Relaxed structures: Pna21 MgSiN2(010) on Pna21 ZnSiN2(010)

1 cell of MgSiN2(010) on 1 of ZnSiN2(010), with [001] along [001]; the film is strained by +0.9% and −0.6% in the plane and +0.0% along its normal. The learned potential PET-MAD placed the film on the substrate, for up to three pairs of terminations. DFT then relaxed up to 6 Å on each side of the interface, with the rest of the substrate held and the rest of the film rigid, and the same atoms of each slab alone.

The interface (12 Mg, 48 N, 24 Si and 12 Zn atoms), relaxed in r2SCAN+rVV10:
96
Lattice="5.0186 0 0 0 5.2289 0 0 0 50.4" pbc="T T F"
N 3.021 2.119 6.792
Zn 4.898 2.077 7.085
N 0.799 0.33 7.191
Si 2.425 0.675 7.299
N 3.295 4.924 8.383
Zn 2.499 3.094 8.475
Si 0.018 4.845 8.547
N 0.479 3.181 8.722
N 0.472 0.561 9.963
Si 5.011 2.239 10.12
Zn 2.509 0.447 10.163
N 3.272 2.33 10.267
N 0.766 2.91 11.518
Si 2.505 2.994 11.672
Zn 0 4.793 11.679
N 2.985 4.665 11.843
N 2.985 2.051 13.068
Si 2.506 0.38 13.235
Zn 0 2.178 13.24
N 0.771 0.291 13.399
N 3.28 4.938 14.634
Zn 2.51 3.051 14.794
Si 5.015 4.849 14.798
N 0.476 3.178 14.965
N 0.476 0.563 16.191
Zn 2.51 0.436 16.362
Si 5.015 2.235 16.358
N 3.28 2.323 16.522
N 0.771 2.906 17.756
Si 2.506 2.994 17.92
Zn 0 4.792 17.916
N 2.985 4.665 18.087
N 2.987 2.051 19.311
Si 2.506 0.381 19.478
Zn 5.017 2.176 19.474
N 0.77 0.294 19.639
N 3.28 4.936 20.878
Zn 2.509 3.051 21.029
Si 5.016 4.847 21.034
N 0.477 3.175 21.189
N 0.48 0.559 22.431
Zn 2.514 0.434 22.602
Si 0.002 2.236 22.583
N 3.284 2.321 22.75
N 0.773 2.912 23.973
Si 2.505 2.989 24.147
Zn 0.008 4.791 24.153
N 2.991 4.662 24.332
N 2.962 2.054 25.553
Si 2.513 0.376 25.729
Mg 0.043 2.176 25.742
N 0.777 0.251 25.915
N 3.284 4.977 27.149
Mg 2.558 3.055 27.333
Si 5.016 4.857 27.337
N 0.452 3.179 27.537
N 0.457 0.565 28.748
Si 0 2.246 28.948
Mg 2.564 0.438 28.962
N 3.286 2.361 29.144
N 0.776 2.867 30.37
Mg 0.056 4.794 30.547
Si 2.51 2.982 30.563
N 2.965 4.663 30.759
N 2.964 2.05 31.977
Si 2.509 0.371 32.173
Mg 0.057 2.184 32.188
N 0.775 0.256 32.366
N 3.283 4.982 33.597
Mg 2.564 3.055 33.773
Si 5.018 4.867 33.788
N 0.456 3.189 33.983
N 0.456 0.574 35.202
Mg 2.563 0.44 35.413
Si 0 2.253 35.397
N 3.283 2.368 35.587
N 0.774 2.87 36.82
Si 2.508 2.985 37.011
Mg 0.056 4.798 36.997
N 2.965 4.663 37.207
N 2.964 2.05 38.425
Si 2.509 0.371 38.621
Mg 0.057 2.184 38.636
N 0.778 0.257 38.816
N 3.284 4.991 40.047
Mg 2.571 3.064 40.178
Si 5.017 4.869 40.239
N 0.456 3.182 40.416
N 0.451 0.565 41.659
Si 0.025 2.243 41.838
Mg 2.553 0.484 41.902
N 3.308 2.348 42.013
Si 2.436 3.26 43.141
N 0.807 2.892 43.228
Mg 5.013 4.772 43.472
N 2.994 4.71 43.639

The strained slab of Pna21 MgSiN2(010) alone (12 Mg, 24 N and 12 Si atoms), relaxed in r2SCAN+rVV10:
48
Lattice="5.0186 0 0 0 5.2289 0 0 0 32" pbc="T T F"
N 2.997 2.094 6.946
Mg 0 2.159 7.106
N 0.807 0.277 7.355
Si 2.435 0.642 7.441
N 3.309 4.956 8.569
Mg 2.556 3.091 8.68
Si 0.028 4.852 8.744
N 0.457 3.172 8.925
N 0.457 0.559 10.171
Si 0 2.247 10.345
Mg 2.572 0.443 10.403
N 3.284 2.37 10.536
N 0.777 2.865 11.771
Si 2.512 2.98 11.963
Mg 0.056 4.788 11.96
N 2.967 4.661 12.166
N 2.967 2.048 13.383
Si 2.511 0.369 13.579
Mg 0.059 2.182 13.594
N 0.777 0.254 13.772
N 3.286 4.98 15.003
Mg 2.566 3.053 15.179
Si 0.002 4.865 15.194
N 0.458 3.188 15.389
N 0.458 0.572 16.608
Mg 2.566 0.438 16.819
Si 0.002 2.251 16.803
N 3.286 2.366 16.993
N 0.776 2.869 18.226
Si 2.51 2.983 18.417
Mg 0.058 4.796 18.403
N 2.967 4.661 18.614
N 2.967 2.048 19.831
Si 2.511 0.369 20.027
Mg 0.059 2.182 20.042
N 0.78 0.255 20.223
N 3.287 4.989 21.453
Mg 2.573 3.062 21.585
Si 0 4.867 21.646
N 0.458 3.18 21.823
N 0.453 0.563 23.065
Si 0.027 2.241 23.244
Mg 2.555 0.482 23.309
N 3.31 2.346 23.419
Si 2.438 3.259 24.547
N 0.81 2.89 24.634
Mg 5.015 4.77 24.879
N 2.996 4.708 25.045

The interface (12 Mg, 48 N, 24 Si and 12 Zn atoms), relaxed in r2SCAN+rVV10:
96
Lattice="5.0186 0 0 0 5.2289 0 0 0 50.4" pbc="T T F"
N 0.751 2.886 6.799
Zn 4.914 4.562 7.111
N 3.003 4.673 7.183
Si 2.286 3.154 7.283
N 3.003 2.047 8.37
Si 2.498 0.385 8.541
Zn 5.012 2.131 8.477
N 0.764 0.284 8.715
N 3.273 4.958 9.963
Si 5.015 4.846 10.125
Zn 2.506 3.071 10.151
N 0.473 3.169 10.272
N 0.478 0.561 11.515
Zn 2.509 0.439 11.69
Si 0 2.233 11.672
N 3.28 2.323 11.838
N 0.771 2.906 13.073
Si 2.506 2.994 13.236
Zn 0 4.792 13.232
N 2.985 4.665 13.404
N 2.985 2.051 14.629
Si 2.506 0.38 14.796
Zn 0 2.178 14.8
N 0.771 0.291 14.96
N 3.28 4.938 16.195
Zn 2.51 3.051 16.355
Si 5.015 4.849 16.359
N 0.476 3.178 16.526
N 0.476 0.563 17.751
Zn 2.51 0.436 17.923
Si 5.015 2.235 17.919
N 3.28 2.323 18.083
N 0.771 2.908 19.315
Si 2.506 2.997 19.479
Zn 0 4.792 19.467
N 2.989 4.668 19.643
N 2.987 2.056 20.873
Si 2.506 0.384 21.033
Zn 0.001 2.18 21.036
N 0.77 0.295 21.184
N 3.278 4.941 22.434
Zn 2.511 3.053 22.596
Si 5.017 4.855 22.583
N 0.477 3.183 22.755
N 0.482 0.567 23.97
Si 0.007 2.233 24.146
Zn 2.517 0.438 24.164
N 3.286 2.327 24.326
N 0.769 2.875 25.557
Si 2.499 2.979 25.733
Mg 0.044 4.796 25.723
N 2.963 4.662 25.921
N 2.964 2.052 27.146
Si 2.506 0.372 27.334
Mg 0.049 2.178 27.359
N 0.775 0.256 27.534
N 3.284 4.976 28.753
Mg 2.56 3.053 28.937
Si 5.018 4.862 28.952
N 0.453 3.18 29.15
N 0.451 0.566 30.368
Mg 2.563 0.436 30.571
Si 5.016 2.248 30.562
N 3.281 2.364 30.754
N 0.771 2.866 31.985
Si 2.506 2.981 32.176
Mg 0.051 4.794 32.161
N 2.963 4.659 32.371
N 2.962 2.046 33.59
Si 2.506 0.367 33.785
Mg 0.051 2.18 33.801
N 0.771 0.252 33.975
N 3.28 4.978 35.208
Mg 2.562 3.051 35.385
Si 5.014 4.864 35.399
N 0.453 3.186 35.595
N 0.452 0.57 36.813
Mg 2.563 0.436 37.024
Si 5.015 2.249 37.009
N 3.281 2.364 37.202
N 0.771 2.866 38.433
Si 2.506 2.981 38.624
Mg 0.051 4.794 38.609
N 2.958 4.662 38.82
N 2.953 2.051 40.042
Si 2.504 0.366 40.236
Mg 0.05 2.172 40.216
N 0.768 0.238 40.414
N 3.278 4.976 41.665
Mg 2.527 3.065 41.869
Si 5.009 4.864 41.853
N 0.466 3.19 42.038
N 0.494 0.578 43.22
Si 4.792 2.103 43.16
Mg 2.512 0.5 43.483
N 3.253 2.357 43.633

The strained slab of Pna21 MgSiN2(010) alone (12 Mg, 24 N and 12 Si atoms), relaxed in r2SCAN+rVV10:
48
Lattice="5.0186 0 0 0 5.2289 0 0 0 32" pbc="T T F"
N 0.747 2.881 6.94
Mg 0.005 4.738 7.1
Si 2.285 3.131 7.422
N 3.007 4.655 7.367
N 2.978 2.043 8.548
Si 2.501 0.367 8.735
Mg 0.021 2.169 8.704
N 0.768 0.255 8.922
N 3.275 4.992 10.175
Si 5.013 4.864 10.349
Mg 2.562 3.059 10.373
N 0.446 3.176 10.542
N 0.455 0.564 11.769
Mg 2.561 0.44 11.987
Si 0.002 2.246 11.962
N 3.285 2.363 12.16
N 0.775 2.865 13.391
Si 2.51 2.98 13.582
Mg 0.055 4.793 13.567
N 2.967 4.658 13.777
N 2.966 2.045 14.996
Si 2.51 0.366 15.191
Mg 0.055 2.179 15.207
N 0.775 0.251 15.381
N 3.284 4.977 16.614
Mg 2.566 3.05 16.791
Si 0 4.863 16.805
N 0.457 3.185 17.001
N 0.456 0.569 18.219
Mg 2.567 0.435 18.43
Si 0 2.248 18.415
N 3.285 2.363 18.608
N 0.775 2.865 19.839
Si 2.51 2.98 20.03
Mg 0.055 4.793 20.015
N 2.962 4.661 20.226
N 2.957 2.05 21.448
Si 2.509 0.364 21.642
Mg 0.054 2.171 21.622
N 0.772 0.237 21.82
N 3.282 4.974 23.07
Mg 2.531 3.063 23.275
Si 5.013 4.863 23.259
N 0.47 3.189 23.444
N 0.498 0.577 24.626
Si 4.796 2.101 24.565
Mg 2.516 0.498 24.889
N 3.257 2.356 25.039

The interface (12 Mg, 48 N, 24 Si and 12 Zn atoms), relaxed in r2SCAN+rVV10:
96
Lattice="5.0186 0 0 0 5.2289 0 0 0 50.4" pbc="T T F"
N 0.751 2.886 6.813
Zn 4.914 4.562 7.125
N 3.003 4.673 7.198
Si 2.286 3.154 7.297
N 3.003 2.047 8.384
Zn 5.012 2.131 8.491
Si 2.498 0.385 8.555
N 0.764 0.284 8.729
N 3.273 4.958 9.978
Si 5.015 4.846 10.139
Zn 2.506 3.071 10.166
N 0.473 3.169 10.286
N 0.478 0.561 11.529
Zn 2.509 0.439 11.705
Si 0 2.233 11.686
N 3.28 2.323 11.853
N 0.771 2.906 13.087
Zn 0 4.792 13.247
Si 2.506 2.994 13.251
N 2.985 4.665 13.418
N 2.985 2.051 14.643
Si 2.506 0.38 14.811
Zn 0 2.178 14.815
N 0.771 0.291 14.975
N 3.28 4.938 16.209
Zn 2.51 3.051 16.369
Si 5.015 4.849 16.373
N 0.476 3.178 16.54
N 0.476 0.563 17.766
Zn 2.51 0.436 17.937
Si 5.015 2.235 17.933
N 3.28 2.323 18.097
N 0.77 2.904 19.339
Si 2.508 2.998 19.491
Zn 0 4.792 19.482
N 2.987 4.67 19.641
N 2.993 2.057 20.887
Si 2.511 0.382 21.034
Zn 0.009 2.181 21.075
N 0.775 0.289 21.202
N 3.287 4.924 22.411
Zn 2.518 3.053 22.612
Si 5.013 4.861 22.605
N 0.491 3.197 22.847
N 0.47 0.576 23.98
Zn 2.498 0.427 24.126
Si 4.992 2.209 24.187
N 3.261 2.289 24.324
N 0.739 2.782 25.742
Si 2.571 3.045 25.728
N 2.95 4.668 25.731
Mg 0.009 4.828 25.737
N 3.262 2.321 27.148
Si 4.986 2.226 27.295
Mg 2.53 0.446 27.363
N 0.454 0.584 27.528
N 0.471 3.199 28.663
Mg 2.567 3.06 28.932
Si 5.017 4.872 28.919
N 3.295 4.967 29.146
N 0.781 0.25 30.346
Si 2.515 0.37 30.546
Mg 0.064 2.189 30.505
N 2.966 2.053 30.738
N 2.966 4.669 31.955
Si 2.51 2.99 32.151
Mg 0.058 4.803 32.166
N 0.776 2.875 32.344
N 3.285 2.373 33.575
Mg 2.565 0.445 33.751
Si 0.001 2.258 33.766
N 0.457 0.58 33.961
N 0.457 3.193 35.18
Mg 2.565 3.059 35.391
Si 0.001 4.872 35.375
N 3.285 4.987 35.565
N 0.775 0.261 36.798
Si 2.509 0.375 36.989
Mg 0.057 2.188 36.975
N 2.966 2.053 37.186
N 2.966 4.669 38.403
Si 2.51 2.99 38.599
Mg 0.058 4.803 38.614
N 0.779 2.876 38.795
N 3.286 2.381 40.025
Mg 2.572 0.455 40.157
Si -0.001 2.259 40.218
N 0.457 0.572 40.395
N 0.452 3.184 41.637
Si 0.026 4.862 41.816
Mg 2.554 3.103 41.881
N 3.309 4.968 41.991
Si 2.437 0.651 43.119
N 0.809 0.282 43.206
Mg 5.014 2.163 43.451
N 2.995 2.1 43.617
